Relaxed surfaces of BaGe3Mn3Co8As2 (P4/mmm)

Miller indices refer to the conventional cell with roughly a = 4.0 Å, c = 14.9 Å. A slab's termination, or an adsorbate's site, needn't be the most stable one. Unless it was free, the lattice is the bulk crystal's, which may come from another functional.

A (001) slab (8 As, 4 Ba, 32 Co, 12 Ge and 12 Mn atoms), relaxed in r2SCAN:
68
Lattice="5.6807 0 0 0 5.6807 0 0 0 45.3147" pbc="T T F"
Ba 2.84 0 8.339
As 0 0 9.761
As 2.84 2.84 9.761
Co 1.378 1.462 11.005
Co 4.302 1.462 11.005
Co 1.378 4.219 11.005
Co 4.302 4.219 11.005
Mn 0 0 12.449
Ge 2.84 0 12.387
Mn 2.84 2.84 12.449
Ge 0 2.84 12.458
Co 1.428 1.412 13.856
Co 4.253 1.412 13.856
Co 1.428 4.269 13.856
Co 4.253 4.269 13.856
Ge 0 0 15.279
Mn 2.84 0 15.288
Mn 0 2.84 15.28
Ge 2.84 2.84 15.279
Co 1.419 1.421 16.705
Co 4.261 1.421 16.705
Co 1.419 4.26 16.705
Co 4.261 4.26 16.705
Mn 0 0 18.101
Mn 2.84 2.84 18.101
Ge 2.84 0 18.154
Ge 0 2.84 18.155
Co 1.42 1.42 19.539
Co 4.26 1.42 19.539
Co 1.42 4.261 19.539
Co 4.26 4.261 19.539
As 0 0 20.759
As 2.84 2.84 20.759
Ba 2.84 0 22.656
Ba 0 2.84 22.658
As 0 0 24.555
As 2.84 2.84 24.555
Co 1.42 1.42 25.776
Co 4.261 1.42 25.776
Co 1.42 4.26 25.776
Co 4.261 4.26 25.776
Mn 0 0 27.214
Ge 2.84 0 27.16
Ge 0 2.84 27.161
Mn 2.84 2.84 27.214
Co 1.421 1.419 28.61
Co 4.26 1.419 28.61
Co 1.421 4.261 28.61
Co 4.26 4.261 28.61
Ge 0 0 30.036
Mn 2.84 0 30.035
Mn 0 2.84 30.026
Ge 2.84 2.84 30.036
Co 1.412 1.428 31.459
Co 4.269 1.428 31.459
Co 1.412 4.253 31.459
Co 4.269 4.253 31.459
Mn 0 0 32.865
Ge 2.84 0 32.857
Ge 0 2.84 32.928
Mn 2.84 2.84 32.865
Co 1.462 1.378 34.31
Co 4.219 1.378 34.31
Co 1.462 4.302 34.31
Co 4.219 4.302 34.31
As 0 0 35.553
As 2.84 2.84 35.553
Ba 0 2.84 36.975

A (001) slab with As2BaCo4Ge2 beyond the crystal's formula (6 As, 3 Ba, 20 Co, 8 Ge and 6 Mn atoms), relaxed in r2SCAN:
43
Lattice="4.0169 0 0 0 4.0169 0 0 0 54.3249" pbc="T T F"
Ge 2.008 2.008 8.235
Co 2.008 0 9.364
Co 0 2.008 9.364
As 0 0 10.481
Ba 2.008 2.008 12.395
As 0 0 14.305
Co 2.008 0 15.525
Co 0 2.008 15.525
Ge 2.008 2.008 16.907
Mn 0 0 16.963
Co 2.008 0 18.36
Co 0 2.008 18.36
Ge 0 0 19.784
Mn 2.008 2.008 19.784
Co 2.008 0 21.209
Co 0 2.008 21.209
Mn 0 0 22.605
Ge 2.008 2.008 22.661
Co 2.008 0 24.043
Co 0 2.008 24.043
As 0 0 25.264
Ba 2.008 2.008 27.162
As 0 0 29.06
Co 2.008 0 30.281
Co 0 2.008 30.281
Mn 0 0 31.719
Ge 2.008 2.008 31.663
Co 2.008 0 33.115
Co 0 2.008 33.115
Ge 0 0 34.54
Mn 2.008 2.008 34.54
Co 2.008 0 35.963
Co 0 2.008 35.963
Mn 0 0 37.361
Ge 2.008 2.008 37.417
Co 2.008 0 38.799
Co 0 2.008 38.799
As 0 0 40.019
Ba 2.008 2.008 41.929
As 0 0 43.843
Co 2.008 0 44.96
Co 0 2.008 44.96
Ge 2.008 2.008 46.089
